Relaxed structures from a DFT study of a regular Ga-O bond near the interface of amorphous HfO2 on amorphous InGa3Zn2O8

They can include metastable forms and reference structures, such as a clean host or a free molecule. Learned potentials proposed many of the starting structures, and made any amorphous part.

A reaction's end (Ga30H2Hf40In10O160Zn20), relaxed in r2SCAN:
262
Lattice="11 0 0 0 11 0 0 0 25.96" pbc="T T T"
O 8.167 1.458 0.004
O 6.247 8.374 0.023
Ga 0.86 4.83 0.164
O 0.885 1.445 0.448
Ga 1.786 9.38 0.563
O 4.261 0.006 0.672
O 4.5 5.75 0.745
O 10.265 5.827 0.941
O 0.452 8.114 0.853
O 3.42 8.47 0.912
Zn 4.76 1.901 1.01
In 9.778 2.498 1.177
O 7.699 9.973 1.289
Zn 7.282 0.858 1.7
O 1.82 5.511 1.653
O 7.166 5.862 1.708
Zn 7.055 7.977 1.796
In 9.78 9.779 1.819
O 1.036 10.389 1.956
Zn 5.692 4.581 2.07
Ga 4.486 9.787 2.097
Ga 1.47 1.315 2.205
O 6.201 2.637 2.165
O 3.207 2.068 2.263
Ga 0.504 6.775 2.253
O 0.591 3.054 2.448
O 8.986 7.773 2.357
O 9.377 0.852 2.453
Ga 8.874 5.635 2.547
In 3.463 6.775 2.461
O 8.883 3.75 2.602
Zn 2.624 3.876 2.727
O 5.22 8.093 2.863
O 5.781 0.058 2.985
O 1.711 7.853 3.147
O 4.242 4.93 3.393
O 3.343 10.181 3.492
Zn 7.518 2.877 3.635
O 10.582 5.831 3.566
Ga 1.502 9.657 3.734
Zn 4.097 1.018 3.751
Ga 0.162 4.11 3.933
O 10.3 9.635 3.983
O 1.181 0.759 4.094
O 8.166 6.05 4.312
In 10.089 0.801 4.496
In 9.057 7.948 4.508
Ga 6.755 10.642 4.47
O 1.9 4.323 4.592
Ga 5.432 7.877 4.721
O 7.093 8.876 4.703
O 8.025 0.973 4.93
O 3.476 6.929 4.884
O 10.242 2.975 5.052
O 6.595 3.551 5.131
Ga 3.482 5.08 5.184
O 3.681 1.967 5.31
Ga 7.205 5.187 5.569
O 1.615 9.322 5.598
O 5.877 6.428 5.73
O 5.873 0.241 5.973
In 1.901 1.231 6.045
Ga 2.76 8.042 6.146
Zn 5.05 2.909 6.206
O 4.578 8.697 6.36
O 9.739 7.9 6.469
O 10.81 0.327 6.558
Zn 0.01 9.322 6.69
Ga 7.457 1.113 6.763
Ga 10.441 3.398 6.822
O 4.072 4.541 6.862
Ga 4.749 10.387 7.121
O 1.05 2.647 7.332
O 10.537 5.149 7.303
O 7.936 5.19 7.288
O 3.034 0.004 7.409
Zn 5.656 7.235 7.426
O 6.311 2.316 7.585
O 9.083 2.312 7.575
Ga 9.119 6.615 7.632
O 2.042 7.434 7.724
O 8.313 10.753 7.778
Ga 9.925 0.628 8.212
O 7.407 7.647 8.235
Zn 0.935 5.882 8.283
O 5.782 10.405 8.624
In 7.688 3.601 8.682
O 0.395 9.82 8.665
Ga 4.204 4.664 8.796
O 4.552 6.654 8.898
Ga 7.449 9.42 8.859
Ga 2.201 10.328 8.914
Zn 1.775 2.656 9.031
Zn 5.468 1.526 9.189
O 3.774 2.861 9.153
O 10.207 6.903 9.217
Ga 2.858 7.388 9.463
O 6.011 4.616 9.601
O 2.374 5.46 9.605
O 3.469 9.174 9.589
O 1.954 0.772 9.979
O 9.916 1.005 10.043
Ga 10.721 8.692 10.019
O 7.184 2.037 10.087
O 8.947 9.333 10.131
In 6.332 6.639 10.195
O 8.871 4.157 10.443
O 6.431 8.829 10.489
O 1.343 7.838 10.605
Ga 9.563 5.868 10.681
Ga 4.874 9.887 10.685
O 4.848 0.709 10.799
O 1.137 3.141 10.768
Ga 8.313 0.921 11.016
Zn 0.495 0.446 11.15
In 3.316 1.996 11.217
O 8.156 6.857 11.189
Ga 1.849 4.803 11.422
Zn 7.218 3.462 11.543
O 3.549 4.026 11.689
O 10.982 5.324 11.691
Ga 7.96 8.799 11.693
O 5.077 6.692 11.868
O 0.085 9.604 11.858
In 10.268 3.142 12.017
O 7.699 10.671 12.215
O 4.527 9.375 12.4
O 8.344 2.097 12.502
Ga 4.738 5.069 12.525
Ga 1.139 8.041 12.498
O 10.968 1.288 12.821
O 2.114 6.323 12.822
O 2.799 0.931 12.927
O 6.247 4.136 12.967
Zn 5.697 8.059 13.197
O 1.286 3.72 13.332
O 10.591 7.408 13.407
O 7.6 8.237 13.387
Zn 10.367 10.403 13.468
Zn 3.459 10.221 13.641
O 9.707 4.194 13.808
Hf 0.249 5.519 13.873
Hf 7.41 0.799 14.083
Hf 1.55 1.935 14.101
O 2.109 8.619 14.061
O 4.304 5.239 14.373
Zn 8.921 7.439 14.54
O 5.721 2.02 14.688
Hf 3.18 6.919 14.709
O 8.921 10.668 14.735
Hf 5.752 4.013 15.031
O 4.918 7.94 14.97
O 0.538 10.803 15.048
O 8.457 2.129 15.335
O 6.121 10.61 15.262
O 1.661 5.664 15.365
O 3.018 2.429 15.494
O 3.303 10.57 15.536
O 7.34 5.058 15.583
O 10.074 5.946 15.615
O 0.375 2.209 15.748
Hf 9.143 4.074 15.81
Hf 9.937 0.845 16.103
Hf 4.602 0.987 16.105
Hf 1.563 9.457 16.148
O 7.942 7.859 16.163
Hf 6.165 8.859 16.422
O 2.696 7.667 16.598
O 10.991 8.106 16.694
O 5.408 3.935 17.01
Hf 1.825 2.988 17.147
O 10.96 4.119 17.063
Hf 0.689 6.206 17.081
O 5.472 7.185 17.547
O 10.127 10.376 17.491
O 5.956 1.205 17.597
O 8.439 4.269 17.718
Hf 9.136 8.486 17.735
Hf 6.854 5.634 17.784
O 9.512 1.826 17.88
O 3.502 1.871 17.884
O 4.943 9.713 17.919
O 7.499 9.699 17.883
O 2.152 10.074 17.894
O 2.188 4.823 18.009
Hf 3.679 8.08 18.43
O 1.045 1.766 18.544
O 8.236 6.844 18.684
Hf 5.287 2.842 18.784
Hf 10.052 3.64 18.902
O 10.747 5.762 18.906
O 1.648 7.508 18.98
Hf 10.065 0.405 19.247
Hf 6.405 10.93 19.201
Hf 2.684 0.489 19.304
O 6.066 4.779 19.394
O 10.132 8.435 19.536
O 3.829 6.454 19.665
O 6.923 2.096 19.787
Hf 1.776 5.612 19.917
O 4.641 0.921 19.979
O 3.258 9.416 20.091
O 8.352 10.797 20.113
O 0.775 10.788 20.173
O 0.732 3.885 20.307
O 8.857 4.517 20.275
O 4.195 3.432 20.414
Hf 9.458 6.492 20.445
O 9.855 2.07 20.453
Hf 0.963 8.769 20.505
O 6.129 9.725 20.902
O 2.387 1.597 21.1
Hf 4.746 5.313 21.151
Hf 7.625 3.226 21.288
O 0.401 6.783 21.266
O 8.052 7.669 21.325
Hf 0.573 2.249 21.505
O 2.656 5.576 21.739
Hf 8.083 9.616 21.793
Hf 4.371 9.033 21.862
O 10.255 9.461 21.912
Hf 4.226 1.994 21.977
O 6.642 4.884 21.961
O 5.28 7.16 22.004
O 2.279 8.427 22.139
O 6.23 2.127 22.501
O 9.133 5.706 22.498
O 4.246 10.951 22.523
O 8.716 2.75 22.934
O 4.251 3.96 22.882
Hf 7.217 6.655 22.945
O 0.486 3.436 23.103
Hf 1.623 6.751 23.062
O 0.519 0.882 23.157
O 7.098 8.705 23.443
O 8.639 10.726 23.48
Hf 10.67 10.135 23.718
Hf 9.677 4.324 23.829
O 3.207 1.714 24.002
O 0.338 8.195 23.968
O 4.252 8.917 24.02
Hf 7.078 2.228 24.422
O 3.084 6.354 24.403
O 0.292 5.763 24.491
O 5.765 5.965 24.462
Hf 1.323 2.16 24.639
Hf 3.93 10.854 24.561
O 6.083 0.303 24.719
O 8.412 6.704 24.745
Hf 4.144 4.482 24.755
O 7.982 4.017 24.943
H 9.79 0.742 25.031
O 1.903 10.303 24.952
Hf 7.459 9.874 25.113
H 10.454 0.621 25.367
O 5.407 3.012 25.418
O 2.325 3.839 25.421
Hf 10.175 7.338 25.38
Hf 4.593 7.447 25.364
O 10.658 3.459 25.523
O 9.547 9.354 25.477
Zn 7.204 5.532 25.805

A reaction's end (Ga30H2Hf40In10O160Zn20), relaxed in r2SCAN:
262
Lattice="11 0 0 0 11 0 0 0 25.96" pbc="T T T"
O 6.268 8.386 0.008
Ga 0.862 4.836 0.169
O 0.632 1.319 0.38
Ga 1.803 9.356 0.546
O 4.513 5.729 0.729
O 4.277 10.975 0.66
O 0.493 8.078 0.829
O 10.265 5.828 0.923
O 3.432 8.443 0.906
Zn 4.769 1.874 0.978
In 9.744 2.421 1.093
O 7.695 9.952 1.312
Zn 7.284 0.842 1.709
O 1.827 5.503 1.655
O 7.178 5.852 1.702
Zn 7.073 7.961 1.78
In 9.788 9.792 1.822
O 1.047 10.357 1.946
Ga 1.407 1.279 2.132
O 6.209 2.61 2.134
Zn 5.705 4.563 2.06
Ga 4.499 9.761 2.089
O 3.159 2.017 2.175
Ga 0.496 6.763 2.243
O 9.021 7.772 2.343
O 0.588 3.014 2.378
In 3.463 6.757 2.446
O 9.342 0.838 2.47
O 8.881 3.702 2.541
Ga 8.888 5.59 2.523
Zn 2.637 3.836 2.681
O 5.225 8.068 2.852
O 5.768 0.05 2.98
O 1.697 7.829 3.163
O 4.244 4.902 3.367
O 10.583 5.758 3.514
O 3.345 10.149 3.481
Zn 7.536 2.858 3.617
Zn 4.051 1 3.703
Ga 1.505 9.647 3.738
Ga 0.174 4.047 3.879
O 10.31 9.623 3.992
O 1.173 0.748 4.068
O 8.188 6.032 4.292
In 10.084 0.788 4.502
O 1.913 4.265 4.54
In 9.033 7.95 4.496
Ga 6.738 10.641 4.469
Ga 5.419 7.864 4.714
O 7.079 8.874 4.692
O 8.018 0.962 4.935
O 3.496 6.908 4.878
O 10.243 2.964 5.037
O 6.597 3.548 5.098
H 1.024 6.686 5.148
Ga 3.479 5.046 5.155
O 3.683 1.956 5.27
Ga 7.218 5.177 5.551
O 1.638 9.336 5.609
O 5.905 6.429 5.724
H 0.723 6.579 5.82
O 5.867 0.231 5.981
In 1.906 1.216 6.023
Ga 2.749 8.011 6.146
Zn 5.058 2.888 6.175
O 4.57 8.681 6.361
O 9.701 7.915 6.472
O 10.811 0.32 6.553
Zn 0.009 9.315 6.673
Ga 7.454 1.1 6.766
Ga 10.452 3.396 6.81
O 4.075 4.525 6.839
Ga 4.744 10.369 7.123
O 1.064 2.642 7.311
O 10.536 5.137 7.336
O 7.941 5.184 7.274
O 3.041 0.017 7.414
Zn 5.659 7.226 7.418
O 6.314 2.318 7.572
O 9.094 2.308 7.569
Ga 9.105 6.62 7.638
O 2.045 7.443 7.75
O 8.315 10.749 7.784
Ga 9.93 0.622 8.21
O 7.402 7.638 8.248
Zn 0.924 5.891 8.327
O 5.783 10.401 8.624
In 7.699 3.598 8.673
O 0.391 9.823 8.661
Ga 4.212 4.661 8.78
O 4.554 6.647 8.891
Ga 7.448 9.417 8.863
Ga 2.2 10.327 8.909
Zn 1.773 2.654 9.02
O 3.773 2.865 9.149
Zn 5.466 1.531 9.179
O 10.202 6.91 9.22
Ga 2.867 7.389 9.474
O 6.018 4.613 9.593
O 2.379 5.465 9.619
O 3.47 9.178 9.595
O 1.952 0.772 9.975
O 9.916 1.006 10.042
Ga 10.722 8.7 10.022
O 7.185 2.038 10.079
O 8.946 9.334 10.135
In 6.331 6.637 10.194
O 8.869 4.16 10.443
O 6.429 8.829 10.493
O 1.341 7.843 10.609
Ga 9.559 5.871 10.685
Ga 4.876 9.894 10.685
O 4.85 0.716 10.794
O 1.138 3.141 10.761
Ga 8.311 0.923 11.014
Zn 0.495 0.453 11.151
In 3.313 1.997 11.211
O 8.153 6.857 11.195
Ga 1.851 4.801 11.426
Zn 7.21 3.465 11.536
O 3.55 4.022 11.698
O 10.981 5.326 11.69
Ga 7.957 8.801 11.696
O 5.073 6.694 11.866
O 0.085 9.612 11.861
In 10.264 3.146 12.013
O 7.697 10.676 12.215
O 4.53 9.384 12.402
O 8.34 2.102 12.499
Ga 4.738 5.071 12.527
Ga 1.139 8.048 12.499
O 10.968 1.296 12.823
O 2.113 6.328 12.826
O 2.798 0.936 12.926
O 6.248 4.139 12.97
Zn 5.694 8.062 13.197
O 1.288 3.727 13.33
O 10.59 7.413 13.406
O 7.597 8.241 13.39
Zn 10.364 10.411 13.468
Zn 3.458 10.226 13.641
O 9.709 4.198 13.809
Hf 0.249 5.525 13.872
Hf 7.408 0.806 14.083
Hf 1.551 1.943 14.1
O 2.108 8.625 14.062
O 4.303 5.246 14.375
Zn 8.922 7.449 14.542
O 5.719 2.026 14.692
Hf 3.179 6.926 14.711
O 8.918 10.677 14.735
Hf 5.749 4.02 15.035
O 4.917 7.947 14.973
O 0.532 10.805 15.051
O 8.456 2.137 15.334
O 6.12 10.617 15.268
O 1.66 5.671 15.368
O 3.019 2.438 15.496
O 3.302 10.577 15.536
O 7.336 5.066 15.588
O 10.072 5.956 15.614
O 0.38 2.209 15.752
Hf 9.139 4.084 15.808
Hf 9.934 0.852 16.104
Hf 4.599 0.994 16.107
O 7.946 7.879 16.162
Hf 1.563 9.466 16.152
Hf 6.163 8.865 16.425
O 2.696 7.675 16.602
O 10.99 8.115 16.701
O 5.407 3.939 17.017
Hf 1.822 2.995 17.148
O 10.957 4.127 17.06
Hf 0.685 6.214 17.081
O 5.472 7.184 17.548
O 10.119 10.386 17.497
O 5.945 1.206 17.605
O 8.437 4.273 17.718
Hf 9.133 8.496 17.741
Hf 6.85 5.632 17.794
O 9.51 1.835 17.881
O 3.492 1.878 17.888
O 4.94 9.71 17.927
O 7.492 9.704 17.895
O 2.144 10.098 17.895
O 2.185 4.828 18.013
Hf 3.682 8.08 18.432
O 1.038 1.784 18.556
O 8.235 6.848 18.683
Hf 5.275 2.844 18.792
Hf 10.05 3.649 18.899
O 10.749 5.768 18.907
O 1.65 7.515 18.983
Hf 6.402 10.937 19.212
Hf 10.063 0.418 19.25
Hf 2.671 0.502 19.314
O 6.067 4.774 19.408
O 10.132 8.441 19.543
O 3.833 6.459 19.674
O 6.914 2.097 19.788
Hf 1.777 5.621 19.92
O 4.626 0.93 19.986
O 3.25 9.421 20.09
O 8.354 10.807 20.119
O 0.768 10.792 20.18
O 0.725 3.9 20.322
O 8.852 4.528 20.268
O 4.184 3.439 20.424
Hf 9.459 6.502 20.445
O 9.85 2.084 20.457
Hf 0.964 8.773 20.51
O 6.131 9.74 20.921
O 2.361 1.602 21.128
Hf 4.742 5.319 21.169
Hf 7.613 3.247 21.279
O 0.404 6.79 21.268
O 8.05 7.685 21.317
Hf 0.555 2.283 21.523
O 2.656 5.584 21.743
Hf 8.09 9.629 21.804
Hf 4.365 9.04 21.859
O 10.257 9.467 21.929
Hf 4.21 2.004 21.991
O 6.638 4.896 21.972
O 5.288 7.174 22.012
O 2.279 8.435 22.145
O 6.226 2.131 22.498
O 9.134 5.717 22.483
O 4.229 10.957 22.517
O 8.706 2.792 22.927
O 4.242 3.964 22.893
Hf 7.228 6.674 22.944
O 0.481 3.462 23.121
Hf 1.629 6.758 23.07
O 0.423 0.924 23.224
O 7.165 8.712 23.476
O 8.656 10.757 23.487
Hf 10.651 10.145 23.736
Hf 9.664 4.355 23.851
O 3.17 1.707 24.013
O 0.328 8.201 23.963
O 4.263 8.914 24.011
Hf 7.104 2.196 24.4
O 3.093 6.346 24.405
O 0.303 5.78 24.496
O 5.784 5.955 24.459
Hf 3.924 10.854 24.552
O 6.068 0.306 24.692
Hf 1.27 2.158 24.662
O 8.442 6.632 24.739
Hf 4.138 4.469 24.777
O 1.918 10.296 24.949
O 8.02 3.945 25.023
Hf 7.487 9.94 25.142
O 5.422 2.995 25.397
Hf 10.181 7.349 25.381
Hf 4.623 7.446 25.351
O 10.668 3.48 25.517
O 2.326 3.808 25.465
O 9.592 9.412 25.497
Zn 7.204 5.491 25.8
O 8.207 1.293 25.889

A reaction's end (Ga30H2Hf40In10O160Zn20), relaxed in r2SCAN:
262
Lattice="11 0 0 0 11 0 0 0 25.96" pbc="T T T"
Ga 0.952 4.84 0.139
O 0.666 1.325 0.485
Ga 2.127 9.479 0.511
O 4.58 5.676 0.679
O 0.65 8.256 0.714
O 4.422 10.95 0.698
O 3.6 8.38 0.82
Zn 4.792 1.918 0.984
O 10.374 6.01 0.961
H 0.088 9.03 1.063
In 9.804 2.424 1.156
H 10.697 10.249 1.244
O 7.446 9.993 1.26
Zn 7.208 0.96 1.615
O 1.874 5.518 1.635
O 7.225 5.801 1.695
Zn 7.012 7.833 1.755
O 1.829 10.445 2.019
O 6.257 2.685 2.119
Zn 5.726 4.569 2.096
Ga 1.534 1.298 2.183
Ga 4.703 9.832 2.18
In 9.31 9.928 2.175
O 3.274 2.063 2.252
Ga 0.583 6.767 2.288
In 3.549 6.757 2.34
O 0.67 3.012 2.467
O 8.888 7.795 2.461
O 9.027 3.807 2.591
Ga 8.915 5.678 2.594
O 9.057 1.086 2.663
Zn 2.658 3.859 2.76
O 5.281 8.056 2.832
O 1.805 7.894 3.048
O 5.88 0.177 3.055
O 4.255 4.971 3.384
Zn 7.665 2.844 3.608
O 10.634 5.851 3.576
Ga 1.888 9.679 3.741
Zn 4.194 1.058 3.778
O 3.735 10.039 3.806
Ga 0.155 4.102 3.903
O 1.167 0.674 4.092
O 9.831 9.773 4.234
O 8.208 5.996 4.364
In 10.06 0.865 4.607
O 1.903 4.355 4.582
In 8.835 7.959 4.639
Ga 6.76 10.723 4.591
Ga 5.281 7.952 4.743
O 6.931 8.933 4.816
O 3.449 6.975 4.905
O 6.577 3.553 5.027
O 8.004 1.033 5.103
O 10.26 3.002 5.08
Ga 3.482 5.118 5.176
O 3.655 2.042 5.272
O 1.545 9.248 5.534
Ga 7.141 5.173 5.561
O 5.871 6.479 5.689
In 1.896 1.297 6.032
O 5.809 0.305 6.061
Zn 5.075 2.919 6.171
Ga 2.706 8.033 6.209
O 9.685 7.903 6.529
O 4.508 8.683 6.469
O 10.844 0.381 6.618
Zn 10.916 9.374 6.59
O 4.105 4.567 6.844
Ga 7.43 1.13 6.883
Ga 10.429 3.415 6.859
Ga 4.702 10.386 7.17
O 1.086 2.74 7.311
O 7.869 5.201 7.291
O 2.971 0.004 7.38
O 10.475 5.154 7.374
Zn 5.642 7.214 7.416
O 9.102 2.324 7.646
O 6.296 2.387 7.613
Ga 9.077 6.606 7.672
O 1.976 7.439 7.766
O 8.305 10.761 7.85
Ga 9.938 0.61 8.274
Zn 0.88 5.892 8.345
O 7.369 7.645 8.273
In 7.69 3.632 8.71
O 0.327 9.836 8.664
O 5.756 10.433 8.666
Ga 4.198 4.672 8.786
O 4.525 6.652 8.899
Ga 7.421 9.421 8.896
Ga 2.139 10.332 8.891
Zn 1.751 2.666 9.032
Zn 5.441 1.579 9.212
O 3.752 2.877 9.15
O 10.167 6.912 9.261
Ga 2.84 7.397 9.478
O 5.992 4.622 9.631
O 2.35 5.469 9.622
O 3.435 9.196 9.562
O 1.921 0.778 9.962
Ga 10.691 8.698 10.027
O 9.911 1.016 10.098
O 7.177 2.04 10.093
In 6.302 6.65 10.202
O 8.919 9.336 10.166
O 8.853 4.168 10.474
O 6.4 8.837 10.511
O 1.324 7.855 10.611
Ga 9.533 5.882 10.727
Ga 4.843 9.916 10.662
O 4.826 0.739 10.817
O 1.131 3.137 10.779
Ga 8.292 0.92 11.034
Zn 0.503 0.443 11.187
In 3.278 2.005 11.217
O 8.116 6.858 11.225
Ga 1.838 4.81 11.424
Zn 7.195 3.46 11.55
O 3.531 4.024 11.703
O 10.97 5.317 11.696
Ga 7.929 8.801 11.717
O 5.033 6.702 11.865
O 0.067 9.608 11.873
In 10.249 3.134 12.012
O 7.67 10.675 12.232
O 4.477 9.38 12.37
O 8.316 2.099 12.518
Ga 4.724 5.074 12.522
Ga 1.118 8.046 12.5
O 10.939 1.293 12.845
O 2.095 6.325 12.821
O 2.748 0.916 12.908
O 6.237 4.154 12.969
Zn 5.655 8.078 13.176
O 1.273 3.719 13.344
O 10.562 7.399 13.393
O 7.558 8.248 13.41
Zn 10.335 10.397 13.476
Zn 3.426 10.218 13.627
O 9.694 4.194 13.8
Hf 0.239 5.515 13.871
Hf 7.397 0.805 14.087
Hf 1.535 1.935 14.103
O 2.086 8.616 14.061
O 4.289 5.241 14.371
Zn 8.903 7.433 14.527
O 5.71 2.023 14.679
Hf 3.168 6.921 14.699
O 8.894 10.658 14.75
Hf 5.736 4.015 15.024
O 4.901 7.947 14.959
O 0.506 10.777 15.05
O 8.456 2.127 15.342
O 6.097 10.61 15.25
O 1.658 5.663 15.361
O 3.019 2.432 15.482
O 3.277 10.576 15.521
O 7.33 5.058 15.581
O 10.071 5.943 15.612
O 0.386 2.171 15.769
Hf 9.133 4.073 15.8
Hf 9.924 0.831 16.11
Hf 4.587 0.981 16.091
Hf 1.553 9.457 16.149
O 7.943 7.85 16.155
Hf 6.167 8.854 16.394
O 2.695 7.668 16.591
O 10.987 8.099 16.69
O 5.396 3.928 16.999
O 10.963 4.109 17.042
Hf 1.829 2.976 17.141
Hf 0.69 6.201 17.07
O 5.479 7.181 17.53
O 10.128 10.371 17.505
O 5.948 1.202 17.578
O 8.444 4.253 17.704
Hf 9.137 8.483 17.723
Hf 6.867 5.629 17.766
O 9.511 1.813 17.891
O 3.49 1.854 17.873
O 4.941 9.709 17.891
O 7.495 9.699 17.858
O 2.129 10.097 17.892
O 2.195 4.803 18.004
Hf 3.696 8.069 18.41
O 1.036 1.789 18.572
O 8.257 6.83 18.657
Hf 5.284 2.84 18.766
Hf 10.071 3.621 18.886
O 10.774 5.736 18.897
O 1.664 7.489 18.957
Hf 6.401 10.929 19.167
Hf 10.07 0.4 19.259
Hf 2.668 0.494 19.313
O 6.056 4.777 19.367
O 10.155 8.412 19.516
O 3.846 6.459 19.66
O 6.924 2.085 19.758
Hf 1.797 5.591 19.904
O 4.633 0.923 19.966
O 3.259 9.412 20.065
O 8.344 10.784 20.086
O 8.854 4.503 20.222
O 0.773 10.77 20.19
O 0.722 3.886 20.35
O 4.17 3.43 20.379
Hf 9.489 6.467 20.419
O 9.846 2.066 20.475
Hf 0.991 8.743 20.471
O 6.122 9.695 20.86
O 2.363 1.585 21.142
Hf 4.775 5.3 21.129
O 0.438 6.783 21.249
Hf 7.676 3.187 21.259
O 8.052 7.624 21.272
Hf 0.56 2.272 21.555
O 2.681 5.553 21.719
Hf 8.048 9.577 21.747
Hf 4.378 9.013 21.841
Hf 4.242 2.003 21.946
O 6.684 4.855 21.91
O 10.211 9.425 21.885
O 5.294 7.136 22.013
O 2.327 8.409 22.11
O 9.198 5.656 22.422
O 6.272 2.11 22.466
O 4.27 10.948 22.481
O 4.296 3.95 22.841
O 8.77 2.768 22.925
Hf 7.273 6.589 22.9
Hf 1.68 6.738 23.039
O 0.528 3.411 23.178
O 0.398 0.885 23.263
O 7.16 8.63 23.415
O 8.582 10.763 23.404
Hf 10.558 10.111 23.668
Hf 9.694 4.351 23.875
O 0.405 8.221 23.928
O 3.225 1.737 23.975
O 4.314 8.933 24.003
Hf 7.208 2.125 24.362
O 5.847 5.852 24.408
O 3.15 6.295 24.363
O 0.372 5.767 24.475
Hf 4.051 10.909 24.51
O 6.131 0.285 24.648
Hf 1.317 2.073 24.703
Hf 4.197 4.39 24.741
O 8.56 6.441 24.668
O 8.057 3.881 25.023
O 2.069 10.459 24.959
Hf 7.47 9.829 25.091
Hf 10.217 7.334 25.303
Hf 4.691 7.392 25.25
O 9.449 9.226 25.279
O 5.474 2.919 25.351
O 2.38 3.756 25.473
O 10.713 3.512 25.577
Zn 7.229 5.422 25.794
O 8.305 1.286 25.892
O 6.415 8.184 25.875
